Relaxed surfaces of KTa3S6 (P-62m)

Miller indices refer to the conventional cell with roughly a = 5.8 Å, c = 8.2 Å. A slab's termination, or an adsorbate's site, needn't be the most stable one. Unless it was free, the lattice is the bulk crystal's, which may come from another functional.

A (0001) slab (4 K, 24 S and 12 Ta atoms), relaxed in RPBE:
40
Lattice="5.8631 0 0 0 10.1553 0 0 0 32.4605" pbc="T T F"
K 5.846 0 8.182
S 1.987 0 10.44
S 1.948 3.386 10.435
S 4.883 5.078 10.448
S 1.948 6.77 10.435
S 4.88 1.717 10.456
S 4.88 8.438 10.456
Ta 3.919 0 12.01
Ta 0.993 1.698 12
Ta 3.888 3.404 12.001
Ta 0.983 5.078 11.991
Ta 3.888 6.752 12.001
Ta 0.993 8.457 12
S 4.889 1.706 13.549
S 4.889 8.449 13.549
S 1.967 0 13.553
S 1.944 3.382 13.565
S 4.893 5.078 13.561
S 1.944 6.773 13.565
K 0.001 0 16.219
K 2.932 5.078 16.241
S 1.962 0 18.899
S 4.875 1.695 18.896
S 1.957 3.372 18.912
S 4.899 5.078 18.908
S 1.957 6.784 18.912
S 4.875 8.46 18.896
Ta 3.914 0 20.469
Ta 0.957 1.674 20.459
Ta 3.925 3.38 20.46
Ta 0.988 5.078 20.451
Ta 3.925 6.776 20.46
Ta 0.957 8.481 20.459
S 1.952 0 22.013
S 4.88 1.692 22.025
S 1.949 3.36 22.005
S 4.918 5.078 22.02
S 1.949 6.795 22.005
S 4.88 8.463 22.025
K 2.914 5.078 24.278

A (0001) slab with H added as an adsorbate (1 H, 8 K, 48 S and 24 Ta atoms), relaxed in RPBE with the first 42 atoms held:
81
Lattice="5.8631 10.1553 0 -5.8631 10.1553 0 0 0 32.4605" pbc="T T F"
K -0.018 10.155 6.932
K 5.846 10.155 6.932
S -0.983 1.717 9.206
S 1.948 3.386 9.185
S -0.98 5.078 9.198
S 1.948 6.77 9.185
S -0.983 8.438 9.206
S -3.876 10.155 9.19
S 1.987 10.155 9.19
S -0.983 11.873 9.206
S 1.948 13.541 9.185
S -0.98 15.233 9.198
S 1.948 16.925 9.185
S -0.983 18.593 9.206
Ta 0.983 5.078 10.741
Ta 0.983 15.233 10.741
Ta -1.975 6.752 10.751
Ta 3.888 6.752 10.751
Ta -4.87 8.457 10.75
Ta 0.993 8.457 10.75
Ta -1.944 10.155 10.76
Ta 3.919 10.155 10.76
Ta -4.87 11.853 10.75
Ta 0.993 11.853 10.75
Ta -1.975 13.559 10.751
Ta 3.888 13.559 10.751
S -0.974 1.706 12.299
S 1.944 3.382 12.315
S -0.97 5.078 12.311
S 1.944 6.773 12.315
S -0.974 8.449 12.299
S -3.896 10.155 12.303
S 1.967 10.155 12.303
S -0.974 11.861 12.299
S 1.944 13.537 12.315
S -0.97 15.233 12.311
S 1.944 16.928 12.315
S -0.974 18.605 12.299
K 0.001 0 14.969
K -2.931 5.078 14.991
K 2.932 5.078 14.991
K 0.001 10.155 14.969
S -0.98 8.456 17.647
S 1.975 10.152 17.647
S 4.875 11.851 17.649
S -0.966 5.087 17.66
S -3.909 6.789 17.666
S 1.971 6.781 17.665
S -3.904 10.153 17.689
S -0.992 11.837 17.651
S -3.907 13.517 17.662
S 1.954 13.531 17.663
S -0.964 15.224 17.666
S -0.97 18.614 17.659
Ta 0.934 1.688 19.218
Ta -1.939 3.388 19.21
Ta 0.99 5.075 19.198
Ta -1.946 6.789 19.214
Ta 0.969 8.484 19.209
Ta -1.931 10.127 19.226
Ta 3.925 10.157 19.224
Ta 0.964 11.822 19.206
Ta -1.95 13.516 19.215
Ta 0.982 15.239 19.206
Ta -1.923 16.921 19.218
Ta 0.968 18.63 19.228
S 1.945 13.513 20.75
S 1.942 3.368 20.764
S -0.942 5.084 20.766
S -3.898 6.769 20.775
S 1.955 6.791 20.752
S -0.962 8.455 20.784
S 4.856 8.465 20.793
S 1.958 10.155 20.765
S -0.971 11.838 20.778
S 4.867 11.858 20.784
S -0.945 15.219 20.776
S -3.842 10.282 20.867
H -4.609 9.039 21.119
K 2.921 5.098 23.029
K 2.952 15.157 23.033

A (0001) slab with H added as an adsorbate (1 H, 8 K, 48 S and 24 Ta atoms), relaxed in RPBE with the first 42 atoms held:
81
Lattice="5.8631 10.1553 0 -5.8631 10.1553 0 0 0 32.4605" pbc="T T F"
K -0.018 10.155 6.932
K 5.846 10.155 6.932
S -0.983 1.717 9.206
S 1.948 3.386 9.185
S -0.98 5.078 9.198
S 1.948 6.77 9.185
S -0.983 8.438 9.206
S -3.876 10.155 9.19
S 1.987 10.155 9.19
S -0.983 11.873 9.206
S 1.948 13.541 9.185
S -0.98 15.233 9.198
S 1.948 16.925 9.185
S -0.983 18.593 9.206
Ta 0.983 5.078 10.741
Ta 0.983 15.233 10.741
Ta -1.975 6.752 10.751
Ta 3.888 6.752 10.751
Ta -4.87 8.457 10.75
Ta 0.993 8.457 10.75
Ta -1.944 10.155 10.76
Ta 3.919 10.155 10.76
Ta -4.87 11.853 10.75
Ta 0.993 11.853 10.75
Ta -1.975 13.559 10.751
Ta 3.888 13.559 10.751
S -0.974 1.706 12.299
S 1.944 3.382 12.315
S -0.97 5.078 12.311
S 1.944 6.773 12.315
S -0.974 8.449 12.299
S -3.896 10.155 12.303
S 1.967 10.155 12.303
S -0.974 11.861 12.299
S 1.944 13.537 12.315
S -0.97 15.233 12.311
S 1.944 16.928 12.315
S -0.974 18.605 12.299
K 0.001 0 14.969
K -2.931 5.078 14.991
K 2.932 5.078 14.991
K 0.001 10.155 14.969
S 1.872 3.389 17.644
S -1.07 8.445 17.63
S 4.768 8.458 17.633
S 1.885 10.155 17.639
S -1.07 11.866 17.63
S 4.768 11.852 17.633
S 1.872 16.922 17.644
S -1.058 5.089 17.659
S 1.866 6.779 17.677
S 1.866 13.531 17.677
S -1.058 15.221 17.659
S -3.998 10.155 17.77
Ta 0.812 1.781 19.202
Ta 0.883 5.06 19.206
Ta -2.039 6.78 19.212
Ta 3.851 6.767 19.213
Ta 0.865 8.509 19.207
Ta -1.929 10.155 19.205
Ta 3.818 10.155 19.218
Ta 0.865 11.801 19.207
Ta -2.039 13.53 19.212
Ta 3.851 13.544 19.213
Ta 0.883 15.25 19.206
Ta 0.812 18.529 19.202
S -4.005 10.155 20.627
S 1.853 6.8 20.737
S 1.853 13.511 20.737
S 1.864 3.373 20.781
S -1.043 5.093 20.78
S -1.065 8.455 20.787
S 4.776 8.463 20.79
S 1.874 10.155 20.774
S 4.776 11.848 20.79
S -1.065 11.855 20.787
S -1.043 15.217 20.78
S 1.864 16.938 20.781
H -4.021 10.155 21.988
K 2.823 5.178 23.023
K 2.823 15.133 23.023

A (0001) slab with H added as an adsorbate (1 H, 8 K, 48 S and 24 Ta atoms), relaxed in RPBE with the first 42 atoms held:
81
Lattice="5.8631 10.1553 0 -5.8631 10.1553 0 0 0 32.4605" pbc="T T F"
K -0.018 10.155 6.932
K 5.846 10.155 6.932
S -0.983 1.717 9.206
S 1.948 3.386 9.185
S -0.98 5.078 9.198
S 1.948 6.77 9.185
S -0.983 8.438 9.206
S -3.876 10.155 9.19
S 1.987 10.155 9.19
S -0.983 11.873 9.206
S 1.948 13.541 9.185
S -0.98 15.233 9.198
S 1.948 16.925 9.185
S -0.983 18.593 9.206
Ta 0.983 5.078 10.741
Ta 0.983 15.233 10.741
Ta -1.975 6.752 10.751
Ta 3.888 6.752 10.751
Ta -4.87 8.457 10.75
Ta 0.993 8.457 10.75
Ta -1.944 10.155 10.76
Ta 3.919 10.155 10.76
Ta -4.87 11.853 10.75
Ta 0.993 11.853 10.75
Ta -1.975 13.559 10.751
Ta 3.888 13.559 10.751
S -0.974 1.706 12.299
S 1.944 3.382 12.315
S -0.97 5.078 12.311
S 1.944 6.773 12.315
S -0.974 8.449 12.299
S -3.896 10.155 12.303
S 1.967 10.155 12.303
S -0.974 11.861 12.299
S 1.944 13.537 12.315
S -0.97 15.233 12.311
S 1.944 16.928 12.315
S -0.974 18.605 12.299
K 0.001 0 14.969
K -2.931 5.078 14.991
K 2.932 5.078 14.991
K 0.001 10.155 14.969
S -0.958 5.084 17.644
S -3.904 6.791 17.648
S 1.96 6.779 17.646
S 4.863 8.427 17.61
S -0.975 8.458 17.634
S -3.859 10.155 17.615
S 1.976 10.155 17.636
S -0.975 11.853 17.634
S 4.863 11.884 17.61
S -3.904 13.519 17.648
S 1.96 13.532 17.646
S -0.958 15.227 17.644
Ta 0.958 1.665 19.195
Ta -1.946 3.401 19.196
Ta 0.991 5.074 19.187
Ta -1.934 6.781 19.197
Ta 0.973 8.477 19.195
Ta -1.924 10.155 19.206
Ta 3.931 10.155 19.203
H 5.858 10.155 19.192
Ta 0.973 11.833 19.195
Ta -1.934 13.529 19.197
Ta 0.991 15.237 19.187
Ta -1.946 16.91 19.196
Ta 0.958 18.646 19.195
S -3.913 6.803 20.74
S 1.952 6.79 20.743
S 1.967 10.155 20.748
S -3.913 13.508 20.74
S 1.952 13.521 20.743
S -0.996 1.724 20.78
S -0.939 5.083 20.756
S 4.867 8.432 20.78
S -0.97 8.462 20.76
S -3.869 10.155 20.769
S -0.97 11.849 20.76
S -0.939 15.228 20.756
K 2.925 5.071 23.011
K 2.925 15.24 23.011

A (0001) slab with OH added as an adsorbate (1 H, 8 K, 1 O, 48 S and 24 Ta atoms), relaxed in RPBE with the first 42 atoms held:
82
Lattice="5.8631 10.1553 0 -5.8631 10.1553 0 0 0 32.4605" pbc="T T F"
K -0.018 10.155 6.932
K 5.846 10.155 6.932
S -0.983 1.717 9.206
S 1.948 3.386 9.185
S -0.98 5.078 9.198
S 1.948 6.77 9.185
S -0.983 8.438 9.206
S -3.876 10.155 9.19
S 1.987 10.155 9.19
S -0.983 11.873 9.206
S 1.948 13.541 9.185
S -0.98 15.233 9.198
S 1.948 16.925 9.185
S -0.983 18.593 9.206
Ta 0.983 5.078 10.741
Ta 0.983 15.233 10.741
Ta -1.975 6.752 10.751
Ta 3.888 6.752 10.751
Ta -4.87 8.457 10.75
Ta 0.993 8.457 10.75
Ta -1.944 10.155 10.76
Ta 3.919 10.155 10.76
Ta -4.87 11.853 10.75
Ta 0.993 11.853 10.75
Ta -1.975 13.559 10.751
Ta 3.888 13.559 10.751
S -0.974 1.706 12.299
S 1.944 3.382 12.315
S -0.97 5.078 12.311
S 1.944 6.773 12.315
S -0.974 8.449 12.299
S -3.896 10.155 12.303
S 1.967 10.155 12.303
S -0.974 11.861 12.299
S 1.944 13.537 12.315
S -0.97 15.233 12.311
S 1.944 16.928 12.315
S -0.974 18.605 12.299
K 0.001 0 14.969
K -2.931 5.078 14.991
K 2.932 5.078 14.991
K 0.001 10.155 14.969
S -0.965 5.08 17.632
S -0.983 8.461 17.646
S 4.884 8.461 17.625
S -0.979 11.854 17.625
S 4.881 11.855 17.646
S -3.9 6.784 17.66
S 1.957 6.776 17.662
S -3.897 10.154 17.651
S 1.966 10.161 17.652
S -3.906 13.539 17.663
S 1.963 13.531 17.66
S -0.972 15.235 17.653
Ta 0.968 1.684 19.215
Ta -1.927 3.403 19.214
Ta 0.952 5.08 19.214
Ta -1.926 6.756 19.214
Ta 0.968 8.475 19.215
Ta 3.93 10.141 19.214
Ta -1.933 10.174 19.214
Ta 0.949 11.842 19.212
Ta -1.933 13.519 19.208
Ta 0.981 15.235 19.205
Ta -1.933 16.951 19.207
Ta 0.949 18.629 19.212
S -0.972 5.08 20.787
S -3.898 6.782 20.754
S 1.961 6.776 20.755
S -0.982 8.466 20.762
S 4.886 8.465 20.78
S -3.901 10.151 20.754
S 1.963 10.163 20.753
S 4.881 11.849 20.762
S -0.977 11.85 20.78
S -3.902 13.539 20.755
S 1.965 13.533 20.754
S -0.977 15.235 20.757
K 2.837 5.083 23.548
K 1.086 15.238 23.548
O -0.971 15.242 24.92
H -0.969 15.24 25.889

A (0001) slab (8 K, 48 S and 24 Ta atoms), relaxed in RPBE with the first 42 atoms held:
80
Lattice="5.8631 10.1553 0 -5.8631 10.1553 0 0 0 32.4605" pbc="T T F"
K -0.018 10.155 6.932
K 5.846 10.155 6.932
S -0.983 1.717 9.206
S 1.948 3.386 9.185
S -0.98 5.078 9.198
S 1.948 6.77 9.185
S -0.983 8.438 9.206
S -3.876 10.155 9.19
S 1.987 10.155 9.19
S -0.983 11.873 9.206
S 1.948 13.541 9.185
S -0.98 15.233 9.198
S 1.948 16.925 9.185
S -0.983 18.593 9.206
Ta 0.983 5.078 10.741
Ta 0.983 15.233 10.741
Ta -1.975 6.752 10.751
Ta 3.888 6.752 10.751
Ta -4.87 8.457 10.75
Ta 0.993 8.457 10.75
Ta -1.944 10.155 10.76
Ta 3.919 10.155 10.76
Ta -4.87 11.853 10.75
Ta 0.993 11.853 10.75
Ta -1.975 13.559 10.751
Ta 3.888 13.559 10.751
S -0.974 1.706 12.299
S 1.944 3.382 12.315
S -0.97 5.078 12.311
S 1.944 6.773 12.315
S -0.974 8.449 12.299
S -3.896 10.155 12.303
S 1.967 10.155 12.303
S -0.974 11.861 12.299
S 1.944 13.537 12.315
S -0.97 15.233 12.311
S 1.944 16.928 12.315
S -0.974 18.605 12.299
K 0.001 0 14.969
K -2.931 5.078 14.991
K 2.932 5.078 14.991
K 0.001 10.155 14.969
S -1.003 8.46 17.64
S 4.861 8.46 17.638
S -3.915 10.155 17.646
S 1.948 10.156 17.646
S -1.002 11.85 17.638
S 4.861 11.85 17.64
S 1.944 3.373 17.658
S -0.979 5.078 17.651
S 1.944 6.782 17.658
S 1.944 13.527 17.658
S -0.98 15.233 17.653
S 1.944 16.938 17.658
Ta 0.941 1.675 19.205
Ta -1.95 3.381 19.206
Ta 0.969 5.078 19.197
Ta -1.95 6.775 19.206
Ta 3.913 6.778 19.206
Ta 0.941 8.48 19.205
Ta -1.961 10.157 19.214
Ta 3.902 10.153 19.214
Ta 0.938 11.83 19.204
Ta -1.95 13.532 19.206
Ta 0.971 15.233 19.196
Ta 0.938 18.636 19.204
S 1.935 13.516 20.75
S 1.935 16.95 20.75
S 1.936 3.361 20.75
S -0.96 5.078 20.769
S 1.936 6.795 20.75
S -0.998 8.464 20.771
S 4.866 8.464 20.774
S -3.925 10.155 20.757
S 1.938 10.156 20.757
S -0.998 11.846 20.774
S 4.865 11.847 20.771
S -0.961 15.233 20.767
K 2.903 5.078 23.023
K 2.9 15.233 23.024
